Relaxed structures: Si0.4375Ge0.5625/Si0.90625Ge0.09375 on Ge(110)

Each layer is strained to the substrate's lattice, and an alloy is one quasirandom cell.

A superlattice of the two layers (Ge42Si86), relaxed in r2SCAN:
128
Lattice="7.9903 0 0 0 11.3 0 0 0 30.7562" pbc="T T T"
Si 0.017 0.011 0.941
Si 1.963 4.252 0.946
Ge 3.976 11.292 0.929
Si 6.027 4.215 0.964
Ge 4.005 5.583 0.964
Si 7.98 5.629 0.963
Si 1.961 9.929 0.959
Ge 6.031 9.876 0.97
Ge 7.966 1.426 2.893
Ge 4.02 1.453 2.895
Si 6.004 2.841 2.888
Ge 1.987 2.87 2.916
Si 7.969 7.046 2.876
Ge 4.018 7.075 2.909
Si 6.031 8.437 2.906
Ge 1.958 8.469 2.872
Ge 7.972 0.013 4.9
Ge 6.007 4.209 4.876
Si 1.985 4.266 4.874
Ge 3.979 5.643 4.906
Ge 0.016 5.672 4.865
Ge 6.008 9.82 4.877
Ge 1.984 9.886 4.873
Ge 4.015 11.285 4.858
Si 7.967 1.423 6.849
Ge 4.021 1.451 6.822
Ge 1.958 2.844 6.82
Si 7.967 7.049 6.848
Si 4.018 7.074 6.838
Si 6 8.406 6.83
Si 6.033 2.815 6.851
Ge 1.989 8.436 6.856
Ge 4.01 5.609 8.738
Si 0.014 11.291 8.733
Si 6.028 4.232 8.752
Si 1.965 4.287 8.752
Si 7.977 5.639 8.758
Si 1.961 9.915 8.753
Ge 6.028 9.859 8.756
Ge 3.977 11.262 8.762
Ge 7.966 1.425 10.676
Ge 4.02 1.456 10.7
Si 6.003 2.843 10.667
Ge 1.987 2.876 10.701
Si 7.967 7.046 10.673
Ge 4.018 7.079 10.703
Si 6.033 8.434 10.7
Ge 1.955 8.467 10.671
Ge 7.97 0.02 12.692
Ge 6.005 4.202 12.66
Si 1.986 4.262 12.668
Ge 3.982 5.641 12.697
Ge 0.013 5.673 12.661
Ge 6.007 9.823 12.666
Ge 1.985 9.89 12.667
Ge 4.016 11.287 12.663
Ge 4.023 1.422 14.649
Si 7.963 1.425 14.647
Ge 1.968 2.835 14.611
Si 6.021 2.818 14.64
Si 4.02 7.059 14.646
Si 7.966 7.064 14.639
Ge 1.999 8.44 14.648
Si 5.992 8.433 14.64
Si 1.995 4.285 16.54
Si 5.997 4.259 16.527
Si 4 5.631 16.526
Si 7.986 5.637 16.532
Si 5.994 9.889 16.52
Si 7.985 11.278 16.529
Si 1.995 9.918 16.552
Si 4 11.26 16.564
Si 0.001 1.442 18.403
Si 3.994 1.44 18.42
Si 1.995 2.818 18.406
Si 5.995 2.807 18.409
Si 0.001 7.078 18.421
Si 3.994 7.076 18.41
Si 5.994 8.438 18.396
Si 1.995 8.463 18.423
Si 0.024 0.027 20.303
Si 3.971 0.02 20.317
Si 1.994 4.245 20.31
Si 5.995 4.239 20.303
Si 3.999 5.607 20.277
Si 7.985 5.628 20.309
Si 1.993 9.937 20.286
Ge 5.998 9.92 20.305
Si 0.004 1.437 22.215
Si 3.99 1.437 22.22
Si 1.997 2.819 22.218
Si 5.992 2.813 22.213
Ge 4.021 7.055 22.206
Si 7.966 7.052 22.214
Ge 1.969 8.483 22.21
Si 6.02 8.464 22.229
Si 5.995 4.243 24.119
Si 1.994 4.252 24.113
Si 3.996 5.607 24.13
Si 7.989 5.629 24.116
Si 1.994 9.931 24.136
Si 5.998 9.906 24.11
Si 3.998 11.291 24.11
Si 7.988 11.298 24.115
Si 0 1.443 25.999
Si 3.995 1.437 25.996
Si 1.995 2.812 26
Si 5.995 2.806 26.009
Si 0.002 7.079 26.004
Si 3.993 7.072 25.995
Si 5.992 8.443 25.98
Si 1.998 8.466 26.004
Si 0.026 0.019 27.889
Si 3.97 0.019 27.894
Si 1.993 4.25 27.895
Si 5.997 4.245 27.898
Si 3.996 5.609 27.865
Si 7.988 5.627 27.893
Si 1.993 9.934 27.873
Ge 5.999 9.918 27.898
Si 0.008 1.435 29.795
Si 3.988 1.464 29.775
Si 1.988 2.826 29.803
Si 6.002 2.809 29.801
Si 7.968 7.037 29.802
Ge 4.019 7.071 29.775
Si 6.03 8.437 29.799
Ge 1.96 8.479 29.797
